Relaxed crystal structures

La2IrGe2 (C2/m), relaxed in r2SCAN:
{"group": "C2/m", "cell": {"a": 11.272, "b": 4.323, "c": 11.307, "beta": 118.02}, "sites": [["La", "4i", 0.0976, 0, 0.3907], ["La", "4i", 0.2938, 0, 0.8566], ["Ir", "4i", 0.4474, 0, 0.1944], ["Ge", "4i", 0.0475, 0, 0.9185], ["Ge", "4i", 0.3874, 0, 0.385]]}

Ho3IrGe3 (C2/m), relaxed in r2SCAN:
{"group": "C2/m", "cell": {"a": 10.493, "b": 4.24, "c": 13.879, "beta": 109.64}, "sites": [["Ho", "4i", 0.03, 0, 0.3793], ["Ho", "4i", 0.1022, 0, 0.9226], ["Ho", "4i", 0.2428, 0, 0.2333], ["Ir", "4i", 0.2505, 0, 0.6121], ["Ge", "4i", 0.3609, 0, 0.463], ["Ge", "4i", 0.3805, 0, 0.9262], ["Ge", "4i", 0.4682, 0, 0.7693]]}

Y4Ir2Pb5 (P2/m), relaxed in r2SCAN:
{"group": "P2/m", "cell": {"a": 7.983, "b": 3.665, "c": 9.743, "beta": 92.99}, "sites": [["Y", "2m", 0.2973, 0, 0.5706], ["Y", "2m", 0.3012, 0, 0.1585], ["Ir", "2n", 0.415, 0.5, 0.3652], ["Pb", "1b", 0, 0.5, 0], ["Pb", "2n", 0.0455, 0.5, 0.3382], ["Pb", "2n", 0.3618, 0.5, 0.865]]}
